Relaxed surfaces of V (Im-3m)

Miller indices refer to the conventional cell with roughly a = 3.0 Å. A slab's termination, or an adsorbate's site, needn't be the most stable one. Unless it was free, the lattice is the bulk crystal's, which may come from another functional.

A (431) slab (V27), relaxed in r2SCAN:
27
Lattice="2.5827 0 0 0.8609 8.7796 0 0 0 29.7668" pbc="T T F"
V 0.107 0.057 7.553
V 1.789 6.548 7.984
V 2.526 4.189 8.474
V 0.898 1.741 9.062
V 2.647 8.167 9.694
V 0.887 5.775 10.19
V 1.71 3.408 10.713
V 2.603 1.058 11.44
V 1.751 7.443 11.968
V 2.597 5.076 12.513
V 0.873 2.725 13.12
V 1.734 0.351 13.734
V 0.863 6.743 14.278
V 1.722 4.39 14.883
V 2.581 2.036 15.489
V 1.709 8.428 16.033
V 2.571 6.054 16.647
V 0.846 3.704 17.254
V 1.693 1.337 17.798
V 0.84 7.722 18.327
V 1.733 5.372 19.054
V 2.557 3.005 19.577
V 0.797 0.612 20.073
V 2.545 7.038 20.704
V 0.918 4.591 21.293
V 1.655 2.231 21.783
V 3.337 8.723 22.214

A (210) slab (V23), relaxed in r2SCAN:
23
Lattice="2.9823 0 0 0 6.6686 0 0 0 29.2309" pbc="T T F"
V 0 0.089 7.577
V 1.491 4.762 8.01
V 0 2.798 8.62
V 1.491 0.701 9.302
V 0 5.341 9.94
V 1.491 3.361 10.588
V 0 1.357 11.295
V 1.491 6.008 11.976
V 0 4.004 12.599
V 1.491 2.006 13.271
V 0 6.668 13.949
V 1.491 4.668 14.615
V 0 2.668 15.282
V 1.491 0.661 15.96
V 0 5.332 16.631
V 1.491 3.328 17.255
V 0 1.31 17.936
V 1.491 5.975 18.643
V 0 3.995 19.291
V 1.491 1.967 19.929
V 0 6.538 20.611
V 1.491 4.574 21.221
V 0 2.579 21.654

A (431) slab (V54), relaxed in r2SCAN:
54
Lattice="2.5827 0 0 -0.8609 17.5592 0 0 0 30.3516" pbc="T T F"
V 2.57 0.148 7.602
V 1.842 6.208 8.05
V 0.006 15.382 8.014
V 0.006 4.139 8.454
V 0.823 12.963 8.535
V 1.684 10.5 9.03
V 0.819 1.831 9.125
V 0.046 8.04 9.619
V 0.864 16.997 9.706
V 1.715 14.572 10.188
V 0.909 5.739 10.291
V -0.012 12.148 10.685
V 1.71 3.415 10.861
V 0.854 9.766 11.235
V -0.024 1.085 11.5
V 1.745 7.436 11.976
V 0 16.244 11.975
V 0.854 13.833 12.481
V 0.022 5.082 12.599
V 1.719 11.465 13.018
V 0.862 2.721 13.237
V 0.006 9.13 13.65
V 1.723 0.35 13.778
V 0.876 6.77 14.319
V 1.712 15.528 14.27
V -0.004 13.159 14.774
V 1.729 4.399 14.975
V 0.854 10.797 15.377
V 0.004 2.037 15.577
V 1.707 8.426 16.033
V 0.01 17.227 16.082
V 0.86 14.845 16.574
V -0.006 6.066 16.701
V 1.72 12.475 17.114
V 0.864 3.73 17.334
V -0.022 10.114 17.752
V 1.729 1.362 17.871
V 0.838 7.759 18.376
V 1.722 16.511 18.376
V 0.024 14.11 18.852
V 1.729 5.43 19.116
V 0.873 11.78 19.49
V 0.012 3.047 19.667
V 1.674 9.456 20.061
V 0.868 0.624 20.163
V 0.858 15.758 20.646
V -0.046 7.155 20.733
V 1.764 13.365 21.226
V 0.899 4.696 21.322
V 1.76 2.233 21.816
V -0.006 11.057 21.898
V 0.741 8.987 22.302
V 1.716 17.373 22.337
V 0.013 15.048 22.75
